Relaxed structures: I-42d CuInSe2(101) on P63/mmc MoSe2(0001)

2 cells of CuInSe2(101) on 8 of MoSe2(0001), with [010] along [1-100]; the film is strained by +2.0% and −0.9% in the plane and −0.3% along its normal. The learned potential PET-MAD placed the film on the substrate, for up to three pairs of terminations. DFT then relaxed up to 6 Å on each side of the interface, with the rest of the substrate held and the rest of the film rigid, and the same atoms of each slab alone.

The strained slab of I-42d CuInSe2(101) alone (20 Cu, 20 In and 40 Se atoms), relaxed in r2SCAN+rVV10:
80
Lattice="0 5.733 0 -13.2399 0 0 0 0 38.4" pbc="T T F"
Se -3.658 0.293 6.747
Se -10.279 3.158 6.746
Cu -2.23 1.879 7.465
Cu -8.854 4.747 7.468
Cu -4.972 1.586 8.12
Cu -11.592 4.452 8.12
Se -7.384 0.574 8.245
Se -0.763 3.441 8.246
In -9.541 1.983 8.918
In -2.921 4.849 8.918
Se -11.475 0.363 9.739
Se -4.856 3.23 9.74
In -0.297 1.897 10.316
In -6.917 4.764 10.316
Se -2.312 0.443 11.112
Se -8.932 3.309 11.112
Cu -4.194 1.86 11.617
Cu -10.814 4.727 11.617
Se -6.177 0.631 12.248
Se -12.797 3.497 12.248
Cu -8.161 1.873 12.892
Cu -1.541 4.739 12.892
Se -10.068 0.459 13.38
Se -3.448 3.326 13.38
In -12.127 1.873 14.186
In -5.507 4.739 14.186
Se -0.87 0.28 14.83
Se -7.49 3.146 14.83
In -2.852 1.872 15.473
In -9.472 4.739 15.473
Se -4.914 0.46 16.276
Se -11.534 3.326 16.276
Cu -6.825 1.87 16.769
Cu -0.205 4.736 16.769
Se -8.81 0.631 17.411
Se -2.19 3.497 17.411
Cu -10.794 1.873 18.056
Cu -4.174 4.739 18.056
Se -12.701 0.459 18.544
Se -6.081 3.326 18.544
In -1.52 1.873 19.349
In -8.14 4.739 19.349
Se -3.503 0.28 19.993
Se -10.123 3.146 19.993
In -5.485 1.872 20.636
In -12.105 4.739 20.636
Se -7.547 0.46 21.439
Se -0.927 3.326 21.439
Cu -9.458 1.87 21.933
Cu -2.838 4.736 21.933
Se -11.443 0.631 22.575
Se -4.824 3.497 22.575
Cu -0.187 1.873 23.219
Cu -6.807 4.739 23.219
Se -2.094 0.459 23.708
Se -8.714 3.326 23.708
In -4.153 1.873 24.513
In -10.773 4.739 24.513
Se -6.136 0.28 25.157
Se -12.756 3.146 25.157
In -8.118 1.872 25.8
In -1.498 4.739 25.8
Se -10.161 0.459 26.596
Se -3.541 3.325 26.596
Cu -12.09 1.848 27.108
Cu -5.47 4.714 27.108
Se -0.824 0.602 27.742
Se -7.444 3.468 27.742
Cu -2.714 2.006 28.459
Cu -9.334 4.873 28.459
Se -4.677 0.563 28.767
Se -11.297 3.43 28.767
In -6.817 1.841 29.728
In -0.197 4.707 29.728
In -10.857 1.424 30.292
In -4.237 4.29 30.292
Se -8.65 0.184 30.506
Se -2.03 3.051 30.506
Se -12.727 0.486 31.663
Se -6.107 3.353 31.663

The interface (20 Cu, 20 In, 32 Mo and 104 Se atoms), relaxed in r2SCAN+rVV10:
176
Lattice="0 5.733 0 -13.2399 0 0 0 0 64" pbc="T T F"
Se -11.58 0.955 6.556
Se -8.27 0.955 6.556
Se -4.96 0.955 6.556
Se -1.65 0.955 6.556
Se -13.235 3.822 6.556
Se -9.925 3.822 6.556
Se -6.615 3.822 6.556
Se -3.305 3.822 6.556
Mo -13.237 1.91 8.211
Mo -9.927 1.91 8.211
Mo -6.617 1.91 8.211
Mo -3.307 1.91 8.211
Mo -11.582 4.777 8.211
Mo -8.272 4.777 8.211
Mo -4.962 4.777 8.211
Mo -1.652 4.777 8.211
Se -11.582 0.954 9.86
Se -8.272 0.954 9.86
Se -4.962 0.954 9.86
Se -1.653 0.954 9.86
Se -13.237 3.821 9.86
Se -9.928 3.821 9.86
Se -6.617 3.821 9.86
Se -3.307 3.821 9.86
Se -9.93 1.911 13.145
Se -6.62 1.911 13.145
Se -3.31 1.911 13.145
Se 0 1.911 13.145
Se -11.585 4.777 13.145
Se -8.275 4.777 13.145
Se -4.965 4.777 13.145
Se -1.655 4.777 13.145
Mo -11.585 0.956 14.804
Mo -8.275 0.956 14.804
Mo -4.965 0.956 14.804
Mo -1.655 0.956 14.804
Mo -9.93 3.822 14.804
Mo -6.62 3.822 14.804
Mo -3.31 3.822 14.804
Mo 0 3.822 14.804
Se -9.93 1.911 16.463
Se -6.62 1.911 16.463
Se -3.31 1.911 16.463
Se 0 1.911 16.463
Se -11.585 4.777 16.463
Se -8.275 4.777 16.463
Se -4.965 4.777 16.463
Se -1.655 4.777 16.463
Se -11.585 0.956 19.707
Se -8.275 0.956 19.707
Se -4.965 0.956 19.707
Se -1.655 0.956 19.707
Se -9.93 3.822 19.707
Se -6.62 3.822 19.707
Se -3.31 3.822 19.707
Se 0 3.822 19.707
Mo -9.93 1.911 21.367
Mo -6.62 1.911 21.367
Mo -3.31 1.911 21.367
Mo 0 1.911 21.367
Mo -11.585 4.777 21.367
Mo -8.275 4.777 21.367
Mo -4.965 4.777 21.367
Mo -1.655 4.777 21.367
Se -11.585 0.956 23.026
Se -8.275 0.956 23.026
Se -4.965 0.956 23.026
Se -1.655 0.956 23.026
Se -9.93 3.822 23.026
Se -6.62 3.822 23.026
Se -3.31 3.822 23.026
Se 0 3.822 23.026
Se -9.935 1.878 26.279
Se -6.623 1.883 26.283
Se -3.31 1.888 26.284
Se -0.005 1.887 26.279
Se -8.271 4.742 26.28
Se -4.966 4.75 26.285
Se -11.582 4.753 26.277
Se -1.661 4.759 26.284
Mo -11.589 0.931 27.939
Mo -8.283 0.918 27.933
Mo -4.964 0.93 27.937
Mo -1.658 0.935 27.944
Mo -9.926 3.788 27.934
Mo -6.62 3.795 27.947
Mo -3.311 3.795 27.942
Mo -0.001 3.802 27.929
Se -9.933 1.878 29.601
Se -6.632 1.868 29.582
Se -3.313 1.887 29.605
Se -0.003 1.903 29.584
Se -11.578 4.743 29.581
Se -8.279 4.745 29.602
Se -4.961 4.758 29.595
Se -1.654 4.753 29.601
Se -12.554 0.292 32.615
Se -5.973 3.252 32.584
Se -3.465 0.711 33.666
Se -10.092 3.562 33.65
In -7.898 2.302 33.875
In -1.291 5.153 33.873
In -11.915 1.913 34.484
In -5.291 4.796 34.494
Se -7.448 0.314 35.421
Se -0.827 3.17 35.421
Cu -2.801 1.739 35.726
Cu -9.419 4.6 35.702
Se -11.284 0.274 36.455
Se -4.671 3.143 36.456
Cu -6.642 1.881 37.083
Cu -0.013 4.742 37.075
Se -1.939 0.418 37.583
Se -8.565 3.293 37.579
In -10.602 1.875 38.391
In -3.982 4.742 38.391
Se -5.966 0.601 39.035
Se -12.586 3.468 39.035
In -1.327 1.875 39.678
In -7.947 4.742 39.678
Se -10.01 0.421 40.48
Se -3.39 3.288 40.48
Cu -5.301 1.878 40.974
Cu -11.921 4.744 40.974
Se -0.666 0.251 41.616
Se -7.286 3.117 41.616
Cu -9.269 1.875 42.26
Cu -2.649 4.742 42.26
Se -4.556 0.422 42.749
Se -11.176 3.288 42.749
In -13.235 1.875 43.554
In -6.615 4.742 43.554
Se -8.599 0.601 44.198
Se -1.979 3.468 44.198
In -3.96 1.875 44.841
In -10.58 4.742 44.841
Se -12.643 0.421 45.644
Se -6.023 3.288 45.644
Cu -7.934 1.878 46.138
Cu -1.314 4.744 46.138
Se -3.299 0.251 46.779
Se -9.919 3.117 46.779
Cu -11.902 1.875 47.424
Cu -5.282 4.742 47.424
Se -7.189 0.422 47.912
Se -0.569 3.288 47.912
In -2.629 1.875 48.718
In -9.248 4.742 48.718
Se -11.232 0.601 49.362
Se -4.612 3.468 49.362
In -6.593 1.875 50.005
In -13.213 4.742 50.005
Se -2.036 0.421 50.808
Se -8.656 3.288 50.808
Cu -10.567 1.878 51.301
Cu -3.947 4.744 51.301
Se -5.932 0.251 51.943
Se -12.552 3.117 51.943
Cu -1.295 1.875 52.587
Cu -7.915 4.742 52.587
Se -9.791 0.437 53.079
Se -3.171 3.304 53.079
In -5.172 1.838 53.881
In -11.792 4.704 53.881
Se -0.605 0.512 54.447
Se -7.225 3.379 54.447
In -9.163 1.768 55.275
In -2.543 4.634 55.275
Se -4.71 0.293 55.937
Se -11.329 3.159 55.937
Cu -0.553 2.139 56.09
Cu -7.173 5.005 56.09
Cu -3.24 1.87 56.691
Cu -9.86 4.736 56.691
Se -8.458 0.6 57.459
Se -1.838 3.466 57.459

The strained slab of I-42d CuInSe2(101) alone (20 Cu, 20 In and 40 Se atoms), relaxed in r2SCAN+rVV10:
80
Lattice="0 5.733 0 -13.2399 0 0 0 0 38.4" pbc="T T F"
Se -12.615 0.381 6.734
Se -5.994 3.247 6.734
Se -3.449 0.687 7.89
Se -10.069 3.553 7.89
In -7.865 2.312 8.108
In -1.246 5.178 8.108
In -11.904 1.897 8.666
In -5.284 4.764 8.666
Se -7.421 0.307 9.634
Se -0.801 3.174 9.634
Cu -2.77 1.732 9.94
Cu -9.39 4.598 9.94
Se -11.274 0.273 10.655
Se -4.654 3.139 10.655
Cu -6.632 1.897 11.29
Cu -0.013 4.763 11.29
Se -1.94 0.415 11.803
Se -8.56 3.282 11.804
In -10.604 1.87 12.598
In -3.984 4.737 12.598
Se -5.967 0.597 13.242
Se -12.587 3.463 13.242
In -1.329 1.871 13.885
In -7.949 4.737 13.885
Se -10.012 0.416 14.688
Se -3.392 3.283 14.688
Cu -5.303 1.873 15.182
Cu -11.923 4.739 15.182
Se -0.668 0.246 15.823
Se -7.288 3.112 15.823
Cu -9.271 1.87 16.468
Cu -2.651 4.737 16.468
Se -4.558 0.417 16.957
Se -11.178 3.284 16.957
In -13.237 1.87 17.762
In -6.617 4.737 17.762
Se -8.601 0.597 18.406
Se -1.98 3.463 18.406
In -3.962 1.871 19.049
In -10.582 4.737 19.049
Se -12.645 0.416 19.852
Se -6.025 3.283 19.852
Cu -7.936 1.873 20.345
Cu -1.316 4.739 20.345
Se -3.301 0.246 20.987
Se -9.921 3.112 20.987
Cu -11.904 1.87 21.632
Cu -5.284 4.737 21.632
Se -7.191 0.417 22.12
Se -0.571 3.284 22.12
In -2.63 1.87 22.925
In -9.25 4.737 22.925
Se -11.233 0.597 23.569
Se -4.613 3.463 23.569
In -6.595 1.871 24.212
In -13.215 4.737 24.212
Se -2.038 0.416 25.015
Se -8.658 3.283 25.015
Cu -10.569 1.873 25.509
Cu -3.949 4.739 25.509
Se -5.934 0.246 26.151
Se -12.554 3.112 26.151
Cu -1.297 1.87 26.795
Cu -7.917 4.737 26.795
Se -9.793 0.432 27.287
Se -3.173 3.299 27.287
In -5.174 1.833 28.089
In -11.794 4.699 28.089
Se -0.607 0.508 28.654
Se -7.227 3.374 28.654
In -9.165 1.763 29.483
In -2.545 4.629 29.483
Se -4.711 0.288 30.145
Se -11.331 3.155 30.145
Cu -0.555 2.134 30.298
Cu -7.175 5 30.298
Cu -3.242 1.865 30.899
Cu -9.862 4.731 30.899
Se -8.46 0.595 31.666
Se -1.84 3.462 31.666
